Relaxed structures: C2/m Zn2V2O7(021) on F-43m AlSb(110)

2 cells of Zn2V2O7(021) on 3 of AlSb(110), with [11-2] along [1-1-2]; the film is strained by +1.6% and −4.1% in the plane and +1.2% along its normal. The learned potential PET-MAD placed the film on the substrate, for up to three pairs of terminations. DFT then relaxed up to 6 Å on each side of the interface, with the rest of the substrate held and the rest of the film rigid, and the same atoms of each slab alone.

The interface (33 Al, 84 O, 33 Sb, 24 V and 24 Zn atoms), relaxed in r2SCAN+rVV10:
198
Lattice="4.3594 6.1652 0 -8.7189 6.1652 0 0 0 56" pbc="T T F"
Sb -2.184 1.735 6.644
Sb -6.543 7.9 6.644
Sb -2.184 7.9 6.644
Al -0.007 0.486 7.455
Al -4.366 6.652 7.455
Al -0.007 6.652 7.455
Al -2.177 3.056 8.972
Al -6.537 9.221 8.972
Al -2.177 9.221 8.972
Sb -4.357 4.606 9.111
Sb 0.002 4.606 9.111
Sb -4.357 10.772 9.111
Sb -2.178 1.57 11.225
Sb -6.538 7.736 11.225
Sb -2.178 7.736 11.225
Al -0.001 0.021 11.27
Al -4.36 6.186 11.27
Al -0.001 6.186 11.27
Al -2.18 3.083 13.428
Al 2.18 3.083 13.428
Sb -4.359 4.624 13.428
Sb 0 4.624 13.428
Al -2.18 9.248 13.428
Sb -4.359 10.789 13.428
Al 0 0 15.607
Sb -2.18 1.541 15.607
Al -4.359 6.165 15.607
Al 0 6.165 15.607
Sb -6.539 7.707 15.607
Sb -2.18 7.707 15.607
Al -2.18 3.083 17.787
Al 2.18 3.083 17.787
Sb -4.359 4.624 17.787
Sb 0 4.624 17.787
Al -2.18 9.248 17.787
Sb -4.359 10.789 17.787
Al 0 0 19.967
Sb -2.18 1.541 19.967
Al -4.359 6.165 19.967
Al 0 6.165 19.967
Sb -6.539 7.707 19.967
Sb -2.18 7.707 19.967
Al -2.18 3.083 22.146
Al 2.18 3.083 22.146
Sb -4.359 4.624 22.146
Sb 0 4.624 22.146
Al -2.18 9.248 22.146
Sb -4.359 10.789 22.146
Al -0.009 0.054 24.264
Al -0.059 6.18 24.256
Sb -6.503 7.685 24.321
Sb 2.122 7.694 24.325
Al -4.331 6.119 24.407
Sb -2.193 7.748 24.372
Sb -0.107 4.463 26.251
Al 2.177 3.155 26.428
Sb -4.336 10.788 26.361
Al -2.279 2.951 26.59
Al -2.136 9.31 26.565
Sb -4.334 4.685 26.718
Al -0.189 6.015 28.324
Al -8.573 6.121 28.512
Sb 2.095 7.371 28.654
Sb -6.656 7.953 28.677
Al -4.412 6.503 28.782
Sb -2.084 7.789 28.755
O -0.621 4.857 29.607
O -3.472 11.147 29.66
O -4.622 6.351 30.611
O -3.365 3.995 30.752
O -5.522 10.381 30.934
Zn -2.859 2.087 31.037
Zn -5.51 8.301 31.045
V -0.903 4.678 31.26
V -3.423 10.553 31.25
Zn -1.881 7.878 31.46
O -1.63 10.312 31.484
V -4.44 4.925 31.608
O -1.083 3.055 31.717
O -3.67 8.846 31.661
O 2.667 6.81 31.844
O 0.641 5.044 31.962
O -1.917 5.876 31.966
V 2.369 5.165 32.071
Zn 0.103 1.539 32.163
O -3.729 11.837 32.32
O -0.038 8.164 32.413
O -6.73 8.188 32.622
O -4.15 5.13 33.316
O 2.766 4.664 33.63
O -1.993 7.503 34.024
O -0.285 1.483 34.124
Zn -2.283 5.525 34.074
V -0.023 8.056 34.157
V -6.311 8.043 34.332
Zn -4.193 11.805 34.395
O -4.6 8.145 34.498
O -2.991 10.236 34.46
O -2.772 2.684 34.554
O -0.725 4.302 34.566
O 0.427 6.58 34.678
O -6.609 6.462 34.838
V -1.117 2.69 35.013
V -2.948 8.66 34.987
Zn 1.331 4.917 35.092
Zn -5.227 5.011 35.055
O 1.645 2.952 35.423
O -0.834 9.174 35.352
O -3.345 5.611 35.852
O 3.194 5.611 35.852
O -0.827 2.387 36.679
O -3.007 8.553 36.679
O -5.578 4.958 37.142
O 0.962 4.958 37.142
Zn 1.166 2.948 37.461
V -3.19 5.413 37.549
V 3.349 5.413 37.549
Zn -1.014 9.113 37.461
O -6.193 7.654 37.674
O 0.347 7.654 37.674
O -8.054 5.746 37.875
O -1.515 5.746 37.875
O -3.37 3.83 38.077
O -5.55 9.995 38.077
V -6.377 6.069 38.2
V 0.163 6.069 38.2
Zn -2.013 2.367 38.287
Zn -4.193 8.532 38.287
O -3.993 6.521 38.607
O 2.546 6.521 38.607
O -0.019 2.927 39.07
O -2.199 9.092 39.07
O -6.22 5.868 39.896
O 0.319 5.868 39.896
O -2.252 2.274 40.36
O -4.431 8.439 40.36
Zn -4.227 6.429 40.678
Zn 2.312 6.429 40.678
V 0.136 2.729 40.766
V -2.043 8.894 40.766
O -2.867 4.97 40.891
O -5.046 11.135 40.891
O 1.811 3.062 41.092
O -0.369 9.227 41.092
O -0.044 1.146 41.294
O -2.224 7.311 41.294
V -3.051 3.385 41.418
V -5.23 9.55 41.418
Zn -7.406 5.848 41.505
Zn -0.867 5.848 41.505
O -0.667 3.837 41.825
O -2.847 10.002 41.825
O -5.412 6.408 42.287
O 1.127 6.408 42.287
O -2.894 3.184 43.114
O -5.074 9.349 43.114
O -7.737 5.749 43.564
O -1.198 5.749 43.564
Zn -0.986 3.766 43.899
Zn -3.166 9.931 43.899
O 0.375 2.329 43.99
V -5.214 6.252 43.972
V 1.325 6.252 43.972
O -1.804 8.494 43.99
O -3.59 6.638 44.427
O 2.95 6.638 44.427
O -5.357 4.669 44.491
O 1.182 4.669 44.491
V 0.324 0.794 44.601
V -1.856 6.96 44.601
Zn -3.986 3.255 44.833
Zn -6.166 9.42 44.833
O -6.19 7.357 44.909
O 0.35 7.357 44.909
O -2.094 3.627 45.554
O -4.273 9.792 45.554
O 0.439 0.697 46.352
O -1.741 6.863 46.352
O 2.026 3.031 46.84
O -0.154 9.196 46.84
Zn -6.424 7.279 46.963
Zn 0.115 7.279 46.963
V -1.76 3.862 47.249
V -3.94 10.027 47.249
O -0.234 4.558 47.31
O -2.414 10.723 47.31
O -5.043 6.22 47.575
O 1.497 6.22 47.575
Zn -3.234 6.835 47.574
Zn 3.305 6.835 47.574
V -4.961 4.39 47.876
V 1.578 4.39 47.876
O -2.981 4.889 48.002
O -5.16 11.055 48.002
O -1.608 2.421 48.063
O -3.788 8.586 48.063
O -5.158 3.9 49.357
O 1.381 3.9 49.357

The strained slab of C2/m Zn2V2O7(021) alone (84 O, 24 V and 24 Zn atoms), relaxed in r2SCAN+rVV10:
132
Lattice="4.3594 6.1652 0 -8.7189 6.1652 0 0 0 33.6" pbc="T T F"
O -1.023 4.857 6.912
O -3.249 11.054 6.989
O 1.818 6.29 8.223
O -3.257 3.863 8.272
O -4.592 6.371 8.285
O -5.428 10.04 8.347
V -1.265 4.333 8.374
V -3.456 10.57 8.469
O -1.186 2.494 8.578
Zn 1.361 8.078 8.647
O -3.339 8.728 8.742
Zn -5.153 8.119 8.761
O 0.522 4.106 9.037
O -5.995 4.243 9.025
V -4.456 4.902 9.058
V 2.029 4.878 9.071
Zn -1.979 7.601 9.298
Zn 0.219 1.568 9.375
O -1.714 5.676 9.431
O -3.904 11.949 9.475
O -0.112 8.059 9.902
O -6.637 8.084 10.039
O 2.379 5.16 10.743
O -4.126 5.101 10.76
O -0.284 1.503 11.368
Zn -2.247 5.458 11.444
O -2.125 7.48 11.365
Zn -4.434 11.758 11.491
V -0.051 8.081 11.653
O -3.334 10.1 11.684
V -6.431 7.881 11.759
O -2.773 2.611 11.912
O -0.714 4.246 11.913
O -4.717 7.896 11.982
O -6.804 6.304 12.232
V -1.094 2.645 12.35
O 0.185 6.615 12.323
V -3.109 8.598 12.327
Zn 1.283 4.956 12.392
Zn -5.237 5.064 12.423
O 1.621 2.948 12.741
O -0.934 9.226 12.68
O -3.355 5.585 13.192
O 3.184 5.585 13.192
O -0.837 2.361 14.018
O -3.017 8.526 14.018
O -5.588 4.932 14.482
O 0.952 4.932 14.482
Zn 1.156 2.922 14.801
Zn -1.024 9.087 14.801
V -3.2 5.387 14.888
V 3.34 5.387 14.888
O -6.203 7.628 15.014
O 0.337 7.628 15.014
O -8.064 5.72 15.214
O -1.525 5.72 15.214
O -3.38 3.804 15.417
O -5.56 9.969 15.417
V -6.387 6.043 15.54
V 0.153 6.043 15.54
Zn -2.023 2.341 15.627
Zn -4.203 8.506 15.627
O -4.003 6.495 15.947
O 2.536 6.495 15.947
O -0.029 2.901 16.409
O -2.208 9.066 16.409
O -6.23 5.842 17.236
O 0.309 5.842 17.236
O -2.261 2.248 17.699
O -4.441 8.413 17.699
Zn -4.237 6.403 18.018
Zn 2.303 6.403 18.018
V 0.126 2.703 18.106
V -2.053 8.868 18.106
O -2.877 4.944 18.231
O -5.056 11.109 18.231
O 1.801 3.035 18.432
O -0.378 9.201 18.432
O -0.054 1.12 18.634
O -2.233 7.285 18.634
V -3.06 3.358 18.758
Zn -7.416 5.822 18.844
Zn -0.876 5.822 18.844
V -5.24 9.523 18.758
O -0.677 3.811 19.164
O -2.856 9.976 19.164
O -5.422 6.382 19.627
O 1.118 6.382 19.627
O -2.904 3.158 20.453
O -5.084 9.323 20.453
O -7.747 5.723 20.904
O -1.208 5.723 20.904
Zn -0.996 3.74 21.238
Zn -3.176 9.905 21.238
O 0.366 2.302 21.329
V -5.224 6.226 21.311
V 1.315 6.226 21.311
O -1.814 8.468 21.329
O -5.367 4.643 21.831
O 1.172 4.643 21.831
O -3.6 6.612 21.766
O 2.94 6.612 21.766
V 0.314 0.768 21.94
V -1.866 6.933 21.94
Zn -3.996 3.228 22.173
O -6.2 7.331 22.249
O 0.34 7.331 22.249
Zn -6.176 9.393 22.173
O -2.103 3.601 22.893
O -4.283 9.766 22.893
O 0.429 0.671 23.692
O -1.751 6.836 23.692
O 2.016 3.004 24.18
O -0.164 9.17 24.18
Zn -6.434 7.253 24.303
Zn 0.105 7.253 24.303
V -1.77 3.836 24.589
O -0.244 4.531 24.649
V -3.95 10.001 24.589
O -2.424 10.697 24.649
O -5.052 6.193 24.915
O 1.487 6.193 24.915
Zn -3.244 6.809 24.913
Zn 3.296 6.809 24.913
V -4.971 4.364 25.215
V 1.568 4.364 25.215
O -2.991 4.863 25.342
O -5.17 11.028 25.342
O -1.618 2.395 25.403
O -3.798 8.56 25.403
O -5.168 3.873 26.696
O 1.372 3.873 26.696
